Relaxed point defects in Rb3GeLi5O6 (Cccm)

Each is one defect in a periodic cell, named by the atoms that it adds and removes. Nearby atoms may have rearranged, and its site needn't be the most stable one. Unless it was free, the lattice is the bulk crystal's, which may come from another functional.

One interstitial H atom (Ge6HLi30O36Rb18, charge +1), loosely relaxed in r2SCAN:
91
Lattice="-7.3451 -7.3122 0 7.3451 -7.3122 0 0 0 11.3876" pbc="T T T"
Rb 1.153 -5.928 0.001
Rb -1.212 -3.651 0.009
Rb 3.665 -3.661 0.009
Rb 1.296 -1.385 0.002
O -1.186 -10.952 1.944
O 3.632 -10.984 1.944
O -3.554 -8.392 1.937
O 6.241 -8.369 1.944
O 3.551 -6.254 1.945
O -1.346 -6.231 1.939
O 1.222 -3.656 1.905
O 1.324 -8.421 1.993
O -6.223 -6.202 1.994
Li -0.046 -12.068 2.833
Li 2.492 -9.868 2.832
Li -0.071 -9.722 2.813
Li -4.893 -7.344 2.843
Ge -2.449 -7.313 2.838
Li -0.006 -7.28 2.843
Li -4.829 -4.902 2.812
Li 2.445 -2.519 2.849
Li -2.457 -12.114 2.861
Li -2.461 -9.909 2.851
Ge -7.342 -7.308 2.861
Ge 2.444 -7.315 2.858
Li 4.896 -7.312 2.856
Li 0.001 -4.793 2.85
Li -2.438 -4.715 2.852
Li 2.442 -4.715 2.851
Li 0.003 -2.596 2.851
Li -2.442 -2.51 2.861
O -1.329 -8.378 3.748
O -3.569 -6.248 3.749
O -6.233 -8.387 3.757
O 3.546 -8.4 3.766
O 1.335 -6.238 3.758
O 6.245 -6.224 3.767
O -1.228 -3.65 3.79
O 3.673 -3.661 3.788
O 1.222 -10.968 3.863
H 1.224 -10.968 4.819
Rb -3.725 -8.731 5.69
Rb 1.092 -8.517 5.744
Rb -5.988 -6.109 5.744
Rb -1.171 -5.901 5.69
Rb 3.725 -5.946 5.701
Rb 1.228 -3.653 5.709
Rb -1.274 -1.357 5.701
Rb -1.324 -10.971 5.776
Rb -3.575 -3.655 5.776
O 1.227 -10.968 7.388
O -6.236 -8.387 7.648
O -1.329 -8.37 7.612
O 3.559 -8.376 7.62
O -3.563 -6.254 7.613
O 1.343 -6.236 7.649
O 6.238 -6.248 7.621
O 3.683 -3.665 7.609
O -1.229 -3.647 7.609
Li 0.012 -12.027 8.446
Li 2.441 -9.91 8.447
Li 2.453 -12.136 8.468
Li 0 -9.8 8.468
Ge -2.446 -7.312 8.527
Li 4.899 -7.312 8.535
Li 0.002 -4.798 8.547
Li 2.452 -2.514 8.547
Li -2.44 -12.123 8.554
Li -2.448 -9.91 8.556
Li -4.891 -7.326 8.562
Li -0.002 -7.299 8.563
Ge 2.455 -7.316 8.551
Ge 7.342 -7.308 8.55
Li -2.443 -4.715 8.557
Li 2.451 -4.716 8.554
Li 0.003 -2.596 8.553
Li -2.452 -2.502 8.554
O -1.171 -10.963 9.424
O 3.625 -10.973 9.425
O -3.544 -8.39 9.442
O 1.333 -8.413 9.413
O -6.225 -6.212 9.414
O -1.348 -6.235 9.443
O 6.237 -8.37 9.471
O 3.56 -6.256 9.472
O 1.227 -3.656 9.497
Rb 1.221 -10.967 11.283
Rb -1.293 -13.216 11.378
Rb -1.161 -8.713 11.361
Rb 3.741 -8.716 11.379
Rb -3.733 -5.916 11.361

One interstitial H atom (Ge6HLi30O36Rb18, charge -1), loosely relaxed in r2SCAN:
91
Lattice="-7.3451 -7.3122 0 7.3451 -7.3122 0 0 0 11.3876" pbc="T T T"
Rb 1.158 -11.053 0.025
Rb -3.687 -10.87 0.043
Rb -1.118 -8.673 0.008
Rb 3.708 -8.739 0.034
Rb -3.746 -5.913 0.034
Rb -1.217 -3.639 0.066
Rb 1.229 -1.328 0.085
H -1.15 -13.46 1.918
O -1.215 -10.843 1.881
O -3.559 -8.366 1.944
O 1.293 -8.361 1.937
O -1.362 -6.231 1.941
O 3.485 -6.227 1.917
O -3.667 -3.655 1.927
O 1.209 -3.666 1.894
O -6.109 -6.171 1.999
O -1.157 -1.214 2.008
Ge -0.142 -14.472 2.766
Li -2.406 -12.109 2.753
Li 2.425 -12.124 2.846
Li 0.019 -11.982 2.751
Li -2.463 -9.878 2.849
Li 0.001 -9.76 2.849
Li 4.891 -7.282 2.817
Li 2.45 -4.702 2.826
Li -2.404 -2.5 2.846
Li 2.458 -9.902 2.86
Li -4.947 -7.31 2.877
Ge -2.466 -7.297 2.869
Li -0.031 -7.28 2.86
Ge 2.408 -7.298 2.852
Li -0.001 -4.779 2.869
Li -2.46 -4.711 2.89
Li -0.011 -2.534 2.868
Li 2.387 -2.47 2.856
O -6.297 -8.345 3.627
O -3.673 -10.964 3.755
O 1.208 -10.925 3.784
O -1.347 -8.355 3.786
O 3.513 -8.366 3.76
O -3.547 -6.24 3.816
O 1.307 -6.231 3.78
O -1.217 -3.695 3.836
O 6.29 -6.37 4.154
Rb -1.147 -11.08 5.617
Rb -5.995 -6.016 5.619
Rb -1.241 -1.426 5.635
Rb 3.646 -10.943 5.698
Rb -3.692 -8.75 5.687
Rb 1.12 -8.693 5.688
Rb 3.783 -5.951 5.654
Rb -1.166 -5.908 5.711
Rb 1.245 -3.68 5.678
O -3.676 -10.96 7.582
O 1.247 -10.966 7.587
O -6.203 -8.403 7.614
O -1.329 -8.374 7.64
O 3.546 -8.4 7.607
O 1.329 -6.242 7.632
O 6.242 -6.238 7.643
O -1.209 -3.689 7.628
O -3.547 -6.241 7.658
Li -2.44 -12.101 8.466
Li 2.461 -12.125 8.529
Li 0.017 -12.029 8.488
Li -2.439 -9.905 8.515
Li 0.01 -9.82 8.516
Li -4.882 -7.322 8.545
Ge 2.447 -7.322 8.518
Li 4.901 -7.343 8.472
Li 2.46 -4.716 8.53
Li 0.009 -2.618 8.549
Li -2.427 -2.526 8.542
Ge 0.019 -0.02 8.501
Li 2.454 -9.918 8.552
Ge -2.439 -7.315 8.56
Li 0.003 -7.312 8.55
Li 0.011 -4.814 8.561
Li -2.437 -4.724 8.573
Li 2.456 -2.509 8.552
O -1.212 -10.957 9.426
O 1.344 -8.386 9.441
O -6.229 -6.26 9.427
O 3.567 -6.25 9.402
O -1.099 -1.097 9.398
O -3.548 -8.393 9.459
O -1.327 -6.252 9.477
O -3.668 -3.66 9.488
O 1.246 -3.661 9.491
Rb 5.912 -5.925 11.066
Rb 1.173 -5.897 11.385
